Relaxed structures: I-42d MgGeP2(001) on Fd-3m Ge(100)

1 cell of MgGeP2(001) on 2 of Ge(100), with [100] along [001]; the film is strained by −1.5% and −1.5% in the plane and +2.1% along its normal. The learned potential PET-MAD placed the film on the substrate, for up to three pairs of terminations. DFT then relaxed up to 6 Å on each side of the interface, with the rest of the substrate held and the rest of the film rigid, and the same atoms of each slab alone.

The strained slab of I-42d MgGeP2(001) alone (7 Ge, 7 Mg and 14 P atoms), relaxed in r2SCAN+rVV10:
28
Lattice="4.0008 4.0008 0 -4.0008 4.0008 0 0 0 33.6" pbc="T T F"
P -0.826 1.51 7.364
Mg 0.249 7.529 8.453
Ge 0.006 2.768 8.906
P 2.077 3.08 9.905
P -1.827 3.442 10.09
Mg 2.066 5.219 11.287
Ge -1.88 5.314 11.445
P 0.177 1.191 12.719
P 0.013 5.405 12.757
Mg 0.11 3.299 14.092
Ge 0.11 7.3 14.095
P -2.005 3.179 15.443
P 2.223 3.417 15.443
Mg -1.89 5.298 16.792
Ge 2.112 5.298 16.797
P -0.006 1.414 18.147
P 0.226 5.184 18.146
Ge 0.11 3.299 19.499
Mg 0.11 7.299 19.496
P -1.786 3.402 20.825
P 1.997 3.223 20.871
Ge -1.875 5.285 22.149
Mg 2.06 5.351 22.266
P 0.258 1.223 23.524
P -0.076 5.326 23.654
Ge -0.417 7.375 24.687
Mg 0.412 3.199 25.102
P 2.388 4.066 26.352
